Relaxed crystal structures

Cs4RbF5 (I4/m), relaxed in r2SCAN:
{"group": "I4/m", "cell": {"a": 9.389, "c": 5.946}, "sites": [["Cs", "8h", 0.201, 0.4018, 0], ["Rb", "2a", 0, 0, 0], ["F", "2b", 0, 0, 0.5], ["F", "8h", 0.096, 0.7125, 0]]}

CsK4F5 (I4/m), relaxed in r2SCAN:
{"group": "I4/m", "cell": {"a": 8.639, "c": 5.516}, "sites": [["K", "8h", 0.1959, 0.395, 0], ["Cs", "2a", 0, 0, 0], ["F", "2b", 0, 0, 0.5], ["F", "8h", 0.1108, 0.6811, 0]]}

KTeF5 (P4/nmm), relaxed in r2SCAN:
{"group": "P4/nmm", "origin": 1, "cell": {"a": 5.917, "c": 6.57}, "sites": [["K", "2a", 0, 0, 0], ["Te", "2c", 0, 0.5, 0.353], ["F", "2c", 0, 0.5, 0.059], ["F", "8j", 0.2311, 0.7311, 0.2857]]}

Cs3KF4 (Pm-3m), relaxed in r2SCAN:
{"group": "Pm-3m", "cell": {"a": 5.892}, "sites": [["K", "1a", 0, 0, 0], ["Cs", "3c", 0, 0.5, 0.5], ["F", "1b", 0.5, 0.5, 0.5], ["F", "3d", 0.5, 0, 0]]}

CsRb3F4 (Pm-3m), relaxed in r2SCAN:
{"group": "Pm-3m", "cell": {"a": 5.748}, "sites": [["Cs", "1a", 0, 0, 0], ["Rb", "3c", 0, 0.5, 0.5], ["F", "1b", 0.5, 0.5, 0.5], ["F", "3d", 0.5, 0, 0]]}

CsK3F4 (Pm-3m), relaxed in r2SCAN:
{"group": "Pm-3m", "cell": {"a": 5.56}, "sites": [["Cs", "1a", 0, 0, 0], ["K", "3c", 0, 0.5, 0.5], ["F", "1b", 0.5, 0.5, 0.5], ["F", "3d", 0.5, 0, 0]]}

CsRb2KF4 (P4/mmm), relaxed in BEEF-vdW:
{"group": "P4/mmm", "cell": {"a": 5.869, "c": 5.873}, "sites": [["Cs", "1a", 0, 0, 0], ["K", "1c", 0.5, 0.5, 0], ["Rb", "2e", 0, 0.5, 0.5], ["F", "1b", 0, 0, 0.5], ["F", "1d", 0.5, 0.5, 0.5], ["F", "2f", 0, 0.5, 0]]}

CsRbF2 (P4/mmm), relaxed in BEEF-vdW:
{"group": "P4/mmm", "cell": {"a": 4.272, "c": 6.033}, "sites": [["Cs", "1a", 0, 0, 0], ["Rb", "1d", 0.5, 0.5, 0.5], ["F", "1b", 0, 0, 0.5], ["F", "1c", 0.5, 0.5, 0]]}

CsRbK2F4 (P4/mmm), relaxed in BEEF-vdW:
{"group": "P4/mmm", "cell": {"a": 5.809, "c": 5.803}, "sites": [["Cs", "1a", 0, 0, 0], ["Rb", "1c", 0.5, 0.5, 0], ["K", "2e", 0, 0.5, 0.5], ["F", "1b", 0, 0, 0.5], ["F", "1d", 0.5, 0.5, 0.5], ["F", "2f", 0, 0.5, 0]]}

CsRb4F5 (I4/m), relaxed in r2SCAN:
{"group": "I4/m", "cell": {"a": 9.035, "c": 5.726}, "sites": [["Rb", "8h", 0.1979, 0.3975, 0], ["Cs", "2a", 0, 0, 0], ["F", "2b", 0, 0, 0.5], ["F", "8h", 0.1052, 0.6894, 0]]}
